Relaxed structures: amorphous SiO2/HfO2 with an oxide layer of 75% U and 25% Ac

Each slab has the added oxide between SiO2 below and HfO2 above. Learned potentials melted, quenched and relaxed it. DFT then relaxed only its middle, for up to 12 steps.

A slab (Ac2Hf24O117Si24U6), relaxed in r2SCAN:
173
Lattice="10.5 0 0 0 10.5 0 0 0 30" pbc="T T F"
O 7.008 1.477 5.08
O 7.602 4.289 5.112
O 7.91 9.407 5.165
O 3.692 1.853 5.28
O 8.846 6.849 5.338
O 3.615 4.779 5.38
O 2.352 7.379 5.455
O 5.194 10.15 5.484
O 0.074 8.82 5.688
Si 6.789 10.482 5.724
Si 7.038 2.917 5.849
O 2.514 9.981 5.782
Si 9.007 8.393 5.891
Si 3.836 0.393 6.034
Si 3.943 3.288 6.034
Si 7.943 5.652 5.985
Si 2.973 6.073 6.203
Si 1.629 8.667 6.176
O 6.534 6.389 6.297
O 5.534 3.272 6.39
O 8.116 2.613 7.015
O 1.665 5.462 6.954
O 4.109 6.675 7.209
O 2.869 3.189 7.264
O 8.678 5.124 7.349
O 6.96 10.434 7.345
O 8.649 8.45 7.489
O 3.984 0.674 7.639
O 0.127 3.354 7.568
Si 5.672 6.67 7.628
Si 1.584 4.051 7.732
O 1.655 8.47 7.802
Si 9.042 3.619 7.863
O 6.181 8.06 8.324
Si 7.398 9.168 8.265
O 5.913 5.393 8.597
Si 3.787 0.249 9.22
O 1.463 4.271 9.357
Si 1.574 8.831 9.364
O 9.207 3.844 9.472
O 2.171 10.391 9.508
O 7.673 9.739 9.725
O 4.554 9.422 9.779
O 6.803 1.746 10.036
O 2.581 7.806 10.085
O 4.161 1.501 10.199
Si 0.04 4.517 10.226
Si 5.737 5.337 10.187
O 0.173 8.706 10.18
O 9.464 1.074 10.327
O 10.329 6.123 10.326
Si 7.958 0.64 10.514
O 5.098 3.889 10.529
O 4.91 6.703 10.496
Si 4.087 8.084 10.642
Si 5.477 2.331 10.778
O 7.19 5.394 10.88
Si 10.089 7.488 11.145
O 8.483 7.62 11.441
Ac 0.906 1.602 11.482
O 0.258 3.793 11.617
O 7.649 0.407 12.115
Si 7.673 6.351 12.077
O 2.497 6.038 12.216
O 3.93 8.423 12.204
O 5.748 2.159 12.383
O 0.31 7.546 12.614
O 2.332 0.138 13.044
O 6.364 6.556 12.995
Si 7.053 1.516 13.137
O 8.75 5.653 13.084
U 2.422 7.413 13.345
O 8.197 2.626 13.497
O 0.177 1.683 13.941
O 2.882 2.534 14.339
O 5.806 8.763 14.342
Si 9.494 2.635 14.511
O 3.885 6.236 14.474
O 6.628 0.844 14.553
U 2.29 0.721 14.834
U 9.774 6.267 14.77
O 10.072 4.162 14.86
O 2.362 8.666 14.889
O 1.304 6.217 14.98
U 5.72 6.767 14.987
O 9.683 8.159 15.093
Si 5.803 10.093 15.262
O 7.698 6.816 15.549
O 4.326 0.102 15.607
O 8.95 2.132 15.949
Ac 2.208 4.026 16.186
O 1.838 1.554 16.44
O 5.631 5.429 16.522
O 6.938 9.759 16.461
O 4.833 7.832 16.638
O 9.825 6.539 17.03
Hf 8.506 8.163 17.017
Hf 7.93 0.978 17.097
U 2.643 7.928 17.143
O 3.11 6.133 17.207
O 9.397 9.935 17.285
O 1.765 9.49 17.457
O 6.389 1.837 17.9
O 0.57 4.201 17.97
Hf 5.333 6.454 18.29
O 7.039 7.474 18.339
O 3.531 4.033 18.692
O 4.017 7.931 18.939
O 3.755 1.112 18.959
O 0.904 1.198 19.029
O 8.873 1.23 18.97
O 8.79 4.471 19.019
O 6.083 4.59 18.993
Hf 10.313 6.07 18.995
O 1.47 7.29 19.008
O 9.327 8.084 19.039
Hf 4.959 2.622 19.093
Hf 10.318 10.039 19.157
Hf 10.494 2.975 19.473
O 6.737 9.789 20.213
O 0.782 4.962 20.316
Hf 2.526 0.914 20.443
Hf 7.72 8.071 20.397
O 1.396 9.605 20.358
Hf 2.683 4.402 20.53
U 7.456 4.612 20.491
Hf 2.81 8.114 20.534
Hf 7.681 0.96 20.604
O 6.512 2.629 20.562
O 6.426 6.458 20.609
O 1.482 2.696 20.807
O 8.998 6.267 20.862
O 9.189 9.896 20.939
O 3.98 2.794 21.008
O 9.057 2.835 21.027
O 3.579 6.213 20.991
O 3.812 9.771 21.076
O 2.688 4.519 22.647
O 7.937 4.509 22.648
O 2.687 1.025 22.654
O 7.937 1.008 22.653
O 2.687 8.027 22.651
O 7.937 8.011 22.651
O 5.217 1.016 22.846
O 10.467 1.018 22.849
O 5.216 4.516 22.843
O 10.466 4.516 22.849
O 5.216 8.019 22.845
O 10.464 8.021 22.851
Hf 4.101 2.767 23.132
Hf 9.352 2.765 23.135
Hf 4.105 6.268 23.129
Hf 9.354 6.265 23.134
Hf 4.1 9.768 23.136
Hf 9.35 9.768 23.138
Hf 1.437 1.021 24.241
Hf 6.686 1.011 24.238
Hf 1.442 4.519 24.235
Hf 6.689 4.511 24.233
Hf 1.439 8.021 24.238
Hf 6.688 8.012 24.236
O 2.735 2.774 24.609
O 7.981 2.76 24.606
O 2.738 6.271 24.601
O 7.986 6.255 24.606
O 2.733 9.772 24.611
O 7.981 9.757 24.612
O 0.292 2.77 24.665
O 5.54 2.764 24.66
O 0.297 6.27 24.66
O 5.544 6.265 24.657
O 0.29 9.773 24.667
O 5.539 9.764 24.664

A slab (Ac2Hf24O117Si24U6), relaxed in r2SCAN:
173
Lattice="10.5 0 0 0 10.5 0 0 0 31" pbc="T T F"
O 0.666 5.363 5.471
O 9.705 2.914 5.553
O 2.442 7.147 5.841
O 4.953 0.424 5.912
O 10.183 0.298 5.98
O 7.594 1.298 5.991
O 0.193 8.203 6.077
O 2.316 9.972 6.078
Si 9.18 1.547 6.33
Si 10.303 4.247 6.287
O 4.221 5.457 6.319
Si 0.956 6.766 6.294
O 5.508 2.968 6.447
O 4.506 8.368 6.54
Si 0.749 9.684 6.543
Si 6.073 1.426 6.594
O 6.653 5.391 6.585
Si 3.874 9.891 6.614
O 9.153 5.271 6.745
Si 3.725 6.947 6.777
Si 5.353 4.503 6.964
O 0.578 3.699 7.608
Si 7.882 5.614 7.59
O 9.308 1.839 7.928
O 0.909 6.389 7.894
O 6.154 0.969 8.159
O 7.91 7.113 8.241
O 0.769 9.697 8.177
O 3.804 10.355 8.179
O 3.369 6.848 8.373
O 5.13 4.514 8.585
Si 10.492 2.656 8.703
O 7.689 4.542 8.811
Si 4.909 0.551 9.128
O 1.204 1.643 9.081
Si 2.011 6.292 9.079
Si 0.851 0.108 9.52
O 4.402 1.965 9.672
O 9.742 3.46 9.892
Si 7.644 7.029 9.861
O 9.825 0.021 10.05
Si 5.843 4.705 10.084
O 1.981 4.993 10.121
Si 8.509 4.427 10.221
O 6.208 6.31 10.22
O 1.543 7.489 10.188
O 7.693 8.565 10.257
O 5.42 10.122 10.351
O 8.823 6.014 10.473
O 1.855 10.361 10.778
Si 8.839 9.546 10.874
O 7.143 3.984 10.988
O 4.715 4.074 11.106
Si 4.525 2.461 11.206
O 9.822 8.392 11.443
O 7.86 0.154 11.55
Si 0.819 7.776 11.637
Si 6.232 0.066 11.708
Si 1.499 4.815 11.689
O 3.112 1.992 11.792
O 5.706 1.613 11.958
O 0.345 3.649 12.012
Si 2.421 0.556 12.169
O 0.807 6.202 12.244
O 3.776 7.399 12.426
O 2.412 4.157 12.909
O 1.29 8.688 12.867
O 6.033 9.689 13.031
O 3.408 10.203 13.038
O 1.259 1.308 13.145
O 8.73 5.129 13.104
Si 1.23 2.959 13.228
O 5.852 6.71 13.928
U 4.361 8.3 13.871
Hf 6.843 5.031 13.967
O 6.119 3.295 14.139
O 9.212 10.216 14.06
O 9.699 7.454 14.333
U 10.094 5.547 14.42
O 0.56 3.338 14.652
U 0.202 9.446 14.707
Ac 6.35 1.032 15.017
O 4.71 9.473 15.34
O 1.091 5.915 15.442
O 1.841 8.956 15.381
O 8.118 5.105 15.525
O 3.811 6.982 15.712
O 0.375 0.622 16.438
O 3.939 4.285 16.488
O 7.921 0.019 16.587
O 9.844 8.788 16.728
O 2.783 1.867 16.878
U 0.799 2.605 16.942
O 6.345 2.849 16.876
O 9.354 2.835 16.871
U 3.012 5.831 17.076
O 5.302 0.566 17.444
Hf 7.784 4.226 17.387
Ac 2.97 9.852 17.483
O 1.546 4.379 17.616
Hf 4.559 2.568 17.718
O 2.256 7.343 17.841
O 6.356 5.454 18.028
U 9.143 10.138 17.95
O 9.368 5.391 18.054
O 0.567 2.324 18.933
O 0.398 9.936 19.009
O 7.897 0.91 19.135
O 7.462 8.945 19.171
O 4.048 1.308 19.347
O 4.527 3.835 19.337
O 4.43 9.018 19.26
Hf 5.926 10.486 19.35
O 7.63 3.552 19.42
Si 9.71 5.869 19.518
O 0.03 7.288 19.795
Hf 6.24 4.987 19.926
O 0.374 4.982 20.324
O 8.28 6.11 20.337
O 3.021 6.422 20.49
O 5.831 6.739 20.782
O 6.015 1.283 20.906
Hf 7.905 2.186 20.901
Hf 4.144 2.512 20.95
Hf 0.639 2.853 20.91
Hf 4.223 7.959 20.922
Hf 7.64 7.984 20.918
O 9.731 1.18 21.048
Hf 0.608 10.222 20.978
O 1.941 1.154 21.052
Hf 1.256 6.665 21.194
O 2.196 8.749 21.433
O 2.463 3.676 21.492
O 5.844 3.721 21.519
O 9.354 8.991 21.514
O 5.953 9.125 21.462
O 9.298 3.568 21.568
O 0.639 2.428 23.126
O 4.142 2.425 23.122
O 7.64 2.429 23.121
O 0.647 7.678 23.108
O 4.142 7.677 23.119
O 7.641 7.679 23.112
O 0.647 4.953 23.311
O 4.144 4.953 23.311
O 7.645 4.956 23.309
O 0.645 10.208 23.305
O 4.146 10.204 23.318
O 7.643 10.207 23.312
Hf 2.395 3.837 23.605
Hf 5.894 3.839 23.601
Hf 9.393 3.841 23.606
Hf 2.394 9.09 23.597
Hf 5.895 9.091 23.602
Hf 9.394 9.094 23.591
Hf 0.643 1.173 24.706
Hf 4.145 1.176 24.707
Hf 7.644 1.178 24.705
Hf 0.647 6.43 24.695
Hf 4.146 6.424 24.702
Hf 7.645 6.429 24.697
O 2.39 0.027 25.126
O 5.897 0.028 25.133
O 9.396 0.029 25.122
O 2.394 2.47 25.081
O 5.892 2.47 25.076
O 9.387 2.474 25.083
O 2.397 5.279 25.127
O 5.895 5.278 25.125
O 9.396 5.284 25.125
O 2.389 7.722 25.072
O 5.898 7.719 25.074
O 9.396 7.724 25.062

A slab (Ac2Hf24O117Si24U6), relaxed in r2SCAN:
173
Lattice="10.5 0 0 0 10.5 0 0 0 31" pbc="T T F"
O 9.567 7.525 5.433
O 6.724 8.22 5.411
O 1.742 6.793 5.888
O 4.538 7.1 5.932
Si 8.147 7.855 6.201
Si 5.357 8.448 6.35
Si 0.199 6.823 6.411
O 7.968 3.675 6.581
O 10.166 5.298 6.66
Si 3.17 6.574 6.661
O 4.016 9.436 6.692
O 6.979 1.038 6.873
O 5.403 3.307 6.861
O 3.407 5.007 6.912
O 7.877 6.436 7.045
O 8.493 9.266 6.983
Si 6.842 2.643 7.209
Si 8.683 5.002 7.267
O 6.141 8.973 7.707
Si 7.304 10.127 7.694
Si 4.506 4.257 7.828
O 0.11 7.643 7.813
O 3.148 7.397 8.065
Si 3.329 9.028 8.14
O 1.824 9.548 8.39
O 5.345 5.358 8.741
O 6.963 2.756 8.819
O 3.683 3.305 8.839
O 8.854 4.557 8.84
Si 0.592 8.653 8.977
O 7.638 0.006 9.221
O 9.391 1.949 9.466
O 4.172 9.455 9.456
O 10.077 9.801 9.46
Si 8.357 3.201 9.578
Si 9.028 0.382 9.931
O 5.88 7.731 9.979
O 2.039 5.074 10.119
Si 5.968 6.141 10.083
O 1.033 7.653 10.146
Si 2.844 3.64 10.244
O 7.534 5.948 10.443
Si 5.097 8.969 10.656
Si 1.123 6.221 10.881
O 1.762 2.63 10.993
O 10.111 5.694 11.126
O 6.024 10.218 11.114
O 8.348 3.641 11.156
O 4.01 3.551 11.347
O 5.178 5.765 11.433
O 8.694 0.044 11.484
Si 8.591 5.265 11.465
O 4.318 8.501 11.992
O 1.888 6.625 12.229
Si 7.195 10.466 12.198
Si 4.668 4.579 12.376
Si 1.296 2.439 12.553
O 0.384 1.116 12.773
O 7.262 1.485 12.768
O 0.072 3.481 12.998
O 8.241 5.569 13.018
O 5.825 3.796 13.161
O 6.983 9.401 13.376
O 3.624 5.124 13.48
U 9.103 2.025 13.627
O 2.5 2.492 13.678
Si 2.458 6.243 13.669
O 4.367 0.169 13.892
U 4.868 8.916 13.989
O 5.896 7.134 14.094
O 9.141 0.324 14.547
O 1.204 5.578 14.451
O 3.08 7.466 14.527
Si 6.101 3.535 14.734
O 9.534 7.997 14.672
O 7.47 2.692 14.939
U 7.672 6.512 14.857
Si 3.106 2.561 15.185
O 4.766 2.7 15.32
O 6.314 4.962 15.444
O 9.999 2.713 15.56
O 9.039 5.48 15.802
O 4.894 9.103 16.032
O 1.374 9.396 16.03
O 2.83 1.216 16.092
O 2.459 3.752 16.059
U 0.469 4.568 16.091
U 9.472 9.244 16.124
O 7.656 7.924 16.257
Si 1.832 0.176 16.928
O 8.248 0.162 16.997
Ac 2.925 7.641 17.011
O 1.085 6.084 17.056
Ac 5.34 0.814 17.27
O 0.417 0.836 17.384
Hf 9.123 1.983 17.466
O 7.14 2.509 17.761
O 10.296 3.78 17.858
O 10.066 8.678 17.888
O 2.994 10.044 17.947
O 6.833 5.125 18.126
O 4.813 2.561 19.387
U 6.793 3.916 19.44
O 9.067 2.335 19.455
O 1.819 7.852 19.478
O 5.066 7.96 19.635
O 5.235 10.454 19.634
O 1.672 2.598 19.724
O 4.864 5.13 19.742
O 1.667 5.114 19.761
O 8.411 7.795 19.762
O 8.541 10.284 19.806
O 8.708 4.938 19.867
Hf 10.275 9.066 19.938
Hf 10.481 3.859 20.042
O 1.479 10.286 19.992
Hf 3.308 9.198 20.062
Hf 3.293 3.843 20.157
Hf 6.842 9.025 20.208
O 6.877 2.478 20.997
Hf 8.671 1.231 21.219
Hf 5.105 1.32 21.182
Hf 8.564 6.435 21.239
Hf 5.051 6.535 21.232
Hf 1.63 6.562 21.193
Hf 1.561 1.298 21.288
O 10.389 7.66 21.334
O 3.331 7.737 21.512
O 3.41 2.456 21.596
O 10.354 2.465 21.56
O 6.784 5.205 21.57
O 3.444 10.46 21.649
O 3.323 5.186 21.737
O 10.405 5.188 21.696
O 6.756 7.707 21.652
O 10.246 10.415 21.713
O 6.813 10.489 21.713
O 1.585 1.092 23.372
O 5.096 1.093 23.369
O 8.59 1.099 23.369
O 1.593 6.341 23.364
O 5.088 6.344 23.366
O 8.589 6.346 23.363
O 1.591 3.812 23.56
O 5.089 3.814 23.556
O 8.59 3.819 23.564
O 1.588 9.064 23.561
O 5.089 9.066 23.565
O 8.588 9.069 23.56
Hf 3.34 4.93 23.847
Hf 6.839 4.933 23.846
Hf 10.341 4.931 23.847
Hf 3.339 10.178 23.852
Hf 6.839 10.184 23.854
Hf 10.338 10.184 23.853
Hf 1.588 7.592 24.95
Hf 8.588 7.596 24.948
Hf 1.589 2.345 24.954
Hf 5.09 2.347 24.951
Hf 8.589 2.346 24.955
Hf 5.088 7.593 24.953
O 3.341 1.05 25.321
O 6.843 1.052 25.329
O 10.336 1.051 25.33
O 3.339 6.297 25.322
O 6.838 6.301 25.321
O 10.341 6.3 25.318
O 3.34 3.492 25.377
O 6.837 3.495 25.375
O 10.34 3.494 25.378
O 3.336 8.74 25.38
O 6.839 8.742 25.378
O 10.337 8.741 25.377

A slab (Ac2Hf24O117Si24U6), relaxed in r2SCAN:
173
Lattice="10.5 0 0 0 10.5 0 0 0 31" pbc="T T F"
O 8.241 4.316 5.486
O 5.349 4.508 5.619
O 0.232 5.026 5.606
O 10.277 2.437 6.008
O 2.716 5.594 6.019
O 0.695 7.567 6.076
Si 9.689 3.949 6.192
Si 6.854 4.629 6.301
O 0.072 10.287 6.254
O 8.18 1.117 6.448
Si 1.188 6.043 6.423
O 2.595 9.152 6.435
Si 3.985 4.705 6.545
O 5.634 1.477 6.668
Si 0.996 9.025 6.743
Si 9.772 1.103 6.806
O 3.477 3.138 6.783
O 6.851 6.189 6.811
O 5.046 8.304 7.247
Si 7.044 1.832 7.363
Si 4.295 1.884 7.48
O 6.988 3.467 7.452
Si 3.743 9.258 7.584
O 3.729 0.395 7.798
O 9.613 4.097 7.819
O 4.532 5.652 7.795
Si 5.669 6.847 7.75
O 0.929 5.877 8.034
O 0.747 9.041 8.353
O 9.845 1.242 8.458
O 7.288 1.22 8.859
O 4.702 2.615 8.865
Si 10.188 5.199 8.857
O 3.22 8.6 8.977
O 8.946 6.193 9.142
O 6.398 7.083 9.175
O 2.777 4.502 9.508
Si 8.713 1.228 9.645
Si 1.738 8.508 9.597
Si 3.818 3.358 10.003
Si 7.667 6.558 10.069
O 1.685 6.986 10.172
O 0.347 4.777 10.283
Si 1.852 5.411 10.496
O 8.874 10.333 10.462
O 8.74 2.591 10.575
O 2.984 2.239 10.814
O 4.832 4.172 10.947
O 7.575 5.155 10.917
O 7.74 7.878 11.012
O 1.602 9.384 10.953
Si 8.065 3.724 11.547
Si 8.695 9.085 11.499
O 10.033 8.228 11.787
O 2.522 5.336 11.999
O 6.729 3.092 12.195
O 3.659 0.198 12.297
Si 0.938 8.812 12.345
Si 3.072 1.742 12.367
Si 5.264 3.726 12.437
O 9.047 4.021 12.831
O 8.197 9.829 12.841
O 4.302 2.601 13.047
O 1.835 7.586 13.058
O 1.75 1.958 13.192
O 4.382 8.23 13.233
O 5.115 5.065 13.403
O 0.656 9.81 13.511
Si 4.336 9.872 13.486
U 3.4 6.406 13.598
O 5.837 10.391 13.773
Si 7.322 9.908 14.18
Si 8.724 3.982 14.423
O 7.268 3.179 14.64
O 7.192 8.392 14.796
O 3.404 10.158 14.797
Ac 0.462 1.104 14.916
O 8.202 5.316 15.226
O 2.807 5.548 15.182
O 8.023 0.375 15.289
O 9.875 3.349 15.341
O 5.379 6.449 15.755
O 4.74 3.183 15.964
U 6.309 4.282 16.074
O 3.063 7.842 16.164
O 2.48 1.8 16.319
O 5.377 9.702 16.492
U 6.628 7.712 16.649
U 3.539 9.944 16.863
O 1.733 9.994 16.963
Hf 7.881 0.809 17.299
O 7.397 2.802 17.252
O 7.816 8.979 17.338
O 7.193 5.671 17.374
U 3.041 6.407 17.483
O 9.751 1.115 17.572
O 1.966 4.646 17.582
U 3.212 2.878 17.675
Ac 9.514 4.36 17.863
O 4.495 1.226 17.958
O 4.654 4.627 18.029
O 4.924 7.69 18.05
O 1.333 7.22 18.188
O 1.644 2.208 18.979
O 7.068 0.612 19.169
O 9.409 6.384 19.39
O 3.861 9.713 19.472
O 9.308 9.719 19.488
O 1.243 9.787 19.518
Hf 10.466 0.947 19.591
O 9.501 2.766 19.637
O 3.492 6.369 19.585
Hf -0.001 8.078 19.627
O 3.894 2.886 19.709
O 7.366 4.517 19.792
Hf 5.177 0.941 19.936
O 7.171 8.018 19.873
Hf 5.318 4.447 20.049
Hf 5.153 8.042 20.088
O 6.098 2.621 20.779
O 1.351 4.474 20.914
O 5.86 6.214 20.862
Hf 7.968 6.279 20.875
Hf 7.878 9.697 20.948
Hf 8.106 2.934 21.046
O 5.875 9.834 21.006
Hf 2.334 2.751 21.101
O 1.286 7.808 21.112
Hf 2.482 9.777 21.073
Hf 2.376 6.1 21.239
O 1.193 1.09 21.3
O 3.755 0.996 21.525
O 8.886 0.997 21.46
O 9.069 8.039 21.544
O 3.871 4.53 21.613
O 3.779 8.071 21.622
O 8.967 4.615 21.696
O 2.592 2.787 23.246
O 7.842 2.781 23.246
O 2.591 6.282 23.245
O 7.841 6.285 23.245
O 2.59 9.781 23.244
O 7.84 9.783 23.247
O 5.12 2.782 23.444
O 10.372 2.782 23.442
O 5.12 6.284 23.441
O 10.37 6.278 23.442
O 5.121 9.783 23.442
O 10.367 9.781 23.442
Hf 4.008 1.032 23.726
Hf 9.256 1.032 23.728
Hf 4.006 4.533 23.729
Hf 9.256 4.53 23.729
Hf 4.006 8.034 23.728
Hf 9.255 8.029 23.728
Hf 1.344 2.781 24.832
Hf 6.594 2.782 24.833
Hf 1.343 6.279 24.832
Hf 6.592 6.283 24.831
Hf 1.343 9.78 24.829
Hf 6.594 9.782 24.833
O 2.64 1.034 25.197
O 7.891 1.035 25.204
O 2.64 4.535 25.204
O 7.888 4.533 25.201
O 2.641 8.032 25.203
O 7.891 8.032 25.204
O 0.199 1.032 25.255
O 5.448 1.032 25.257
O 0.197 4.53 25.259
O 5.447 4.534 25.256
O 0.199 8.03 25.252
O 5.449 8.035 25.255

A slab (Ac2Hf24O117Si24U6), relaxed in r2SCAN:
173
Lattice="10.5 0 0 0 10.5 0 0 0 30" pbc="T T F"
O 6.974 1.133 5.009
O 1.548 0.157 5.233
O 4.211 0.313 5.19
O 9.504 0.503 5.199
O 8.792 3.213 5.199
Si 8.408 1.641 5.598
O 10.424 8.464 5.727
O 9.564 5.928 5.847
Si 5.689 0.572 5.86
Si 2.854 0.858 5.906
Si 0.152 10.073 5.893
O 3.076 2.492 5.981
Si 8.686 4.574 6.144
O 7.142 5.053 6.126
O 6.045 9.573 6.354
Si 9.586 7.378 6.624
O 4.683 4.481 6.743
O 8.088 7.968 6.724
O 5.433 1.809 6.896
Si 4.251 2.934 7.042
O 8.391 1.663 7.233
Si 5.97 5.375 7.19
O 5.741 6.997 7.269
Si 6.633 8.383 7.267
O 2.651 0.529 7.516
O 0.215 10.229 7.528
O 0.504 2.255 7.571
O 9.149 4.119 7.638
Si 9.465 2.589 8.035
Si 1.196 0.878 8.15
O 10.138 7.206 8.158
O 3.826 2.789 8.582
O 6.43 4.784 8.626
O 6.766 9.087 8.709
O 0.932 5.178 9.315
Si 0.611 6.796 9.368
O 2.083 7.528 9.511
O 9.341 2.319 9.614
O 4.449 6.316 9.613
O 0.937 0.755 9.745
O 8.965 10.226 9.905
Si 5.603 5.215 9.966
Si 7.503 9.562 10.071
Si 3.809 2.839 10.199
Si 9.916 0.97 10.389
Si 3.223 6.897 10.503
O 2.258 3.185 10.642
O 4.809 4.018 10.659
Si 1.433 4.559 10.738
O 6.484 0.066 10.768
O 10.37 7.073 10.802
O 4.379 1.553 10.972
O 6.676 5.785 11.002
O 7.713 8.236 10.982
O 2.462 5.691 11.33
O 3.893 7.855 11.628
Si 5.809 1.183 11.712
O 0.092 4.633 11.729
O 9.87 1.281 11.936
Si 7.289 6.989 11.859
O 6.804 2.372 12.054
Si 10.198 6.218 12.169
O 8.602 6.301 12.575
O 6.211 7.431 12.994
O 5.449 0.409 13.101
Si 4.569 7.543 13.091
Ac 8.755 2.845 13.22
O 0.581 6.582 13.452
O 3.998 6.139 13.632
O 1.507 3.797 14.03
O 4.212 8.793 14.057
O 8.689 8.562 14.292
Si 4.575 10.348 14.295
O 3.267 0.815 14.479
U 2.167 5.501 14.591
O 0.45 0.619 14.664
O 8.127 0.984 15.091
O 8.915 5.243 15.081
O 6.368 3.186 15.257
U 8.325 7.145 15.457
O 9.968 2.823 15.594
O 3.457 3.935 15.599
O 2.504 6.986 15.629
U 2.021 1.969 15.659
O 6.289 6.085 15.68
O 5.468 10.41 15.685
U 9.622 10.327 15.909
U 5.404 4.479 16.423
O 0.75 5.371 16.386
O 10.218 8.513 16.381
O 7.441 8.934 16.515
Hf 6.906 1.649 16.661
U 9.742 4.189 16.962
Si 5.924 9.396 16.974
O 0.711 0.614 17.144
O 3.11 1.276 17.074
O 1.381 3.089 17.207
O 7.953 3.387 17.301
O 8.527 6.425 17.268
O 5.01 8.198 17.421
O 5.297 2.71 17.512
O 8.534 0.82 17.62
O 4.307 5.549 17.706
O 5.995 0.188 18.021
Ac 1.409 7.062 18.082
Hf 1.531 1.613 18.816
O 10.044 5.352 18.837
O 6.775 5.383 19.013
O 10.231 2.864 19.06
Hf 5.138 6.843 19.097
O 3.2 2.864 19.212
O 6.857 7.983 19.241
O 9.979 8.062 19.157
Hf 4.797 1.557 19.34
Hf 8.456 6.649 19.436
O 3.32 7.754 19.35
O 6.802 2.342 19.497
O 2.931 0.3 19.559
Hf 8.733 1.533 19.57
O 0.123 0.465 19.831
O 1.595 5.306 20.41
Hf 6.693 4.081 20.632
O 4.833 5.261 20.551
O 5.162 10.479 20.621
Hf 10.368 4.192 20.672
Hf 3.362 9.198 20.7
Hf 10.132 9.252 20.72
O 8.304 10.442 20.664
Hf 3.158 4.121 20.765
Hf 6.714 9.241 20.792
O 8.505 5.24 20.895
O 4.943 2.745 21.148
O 1.431 2.807 21.189
O 8.636 2.772 21.197
O 8.482 7.946 21.228
O 5.055 7.97 21.185
O 1.479 8.499 21.158
O 3.239 3.958 22.842
O 6.75 3.956 22.845
O 10.247 3.958 22.845
O 3.242 9.206 22.837
O 6.751 9.206 22.839
O 10.245 9.207 22.838
O 3.241 1.429 23.037
O 6.747 1.429 23.034
O 10.243 1.43 23.04
O 3.245 6.678 23.038
O 6.743 6.677 23.034
O 10.242 6.677 23.038
Hf 1.492 2.545 23.329
Hf 4.994 2.543 23.321
Hf 8.495 2.547 23.326
Hf 1.492 7.792 23.319
Hf 4.995 7.793 23.322
Hf 8.494 7.794 23.32
Hf 3.242 5.207 24.429
Hf 6.743 5.209 24.428
Hf 10.243 5.207 24.431
Hf 3.242 10.454 24.424
Hf 6.745 10.458 24.424
Hf 10.243 10.454 24.425
O 4.994 1.102 24.847
O 1.495 3.911 24.805
O 4.99 3.912 24.793
O 8.498 3.912 24.803
O 1.496 9.157 24.794
O 4.995 9.161 24.793
O 8.497 9.161 24.795
O 1.492 1.1 24.855
O 8.493 1.104 24.854
O 1.492 6.354 24.852
O 4.995 6.354 24.855
O 8.489 6.356 24.852
